Relaxed surfaces of NbSe2 (P-62c)

Miller indices refer to the conventional cell with roughly a = 9.2 Å, c = 13.4 Å. A slab's termination, or an adsorbate's site, needn't be the most stable one. Unless it was free, the lattice is the bulk crystal's, which may come from another functional.

A (0001) slab (14 Nb and 28 Se atoms, net moment 12.9 μB), relaxed in r2SCAN+rVV10:
42
Lattice="9.1853 0 0 -4.5927 7.9547 0 0 0 24.845" pbc="T T F"
Se 1.97 0.381 7.391
Se 7.87 1.516 7.391
Se 4.593 2.652 7.391
Se 1.308 3.791 7.395
Se -1.964 4.926 7.395
Se 3.937 6.058 7.391
Se 0.656 7.193 7.395
Nb 0 0 9.061
Nb 5.899 1.133 9.064
Nb 2.624 2.28 9.064
Nb -0.659 3.409 9.071
Nb 5.255 4.542 9.064
Nb 1.97 5.68 9.071
Nb -1.311 6.821 9.071
Se 1.967 0.394 10.724
Se 7.861 1.506 10.724
Se 4.593 2.652 10.739
Se 1.308 3.789 10.74
Se -1.965 4.928 10.74
Se 3.95 6.055 10.724
Se 0.658 7.193 10.74
Se 5.25 0.762 14.105
Se -0.642 1.9 14.121
Se 2.627 3.027 14.105
Se 5.9 4.166 14.105
Se 0 5.303 14.106
Se 3.268 6.448 14.121
Se -2.626 7.561 14.121
Nb 0 0 15.784
Nb 3.282 1.134 15.774
Nb 6.562 2.275 15.774
Nb 0.662 3.413 15.781
Nb 3.934 4.546 15.774
Nb -1.968 5.675 15.781
Nb 1.306 6.822 15.781
Se 5.248 0.762 17.45
Se 2.629 3.028 17.45
Se 5.901 4.164 17.45
Se -0.655 1.897 17.454
Se 0 5.303 17.454
Se 3.277 6.439 17.454
Se -2.622 7.574 17.454
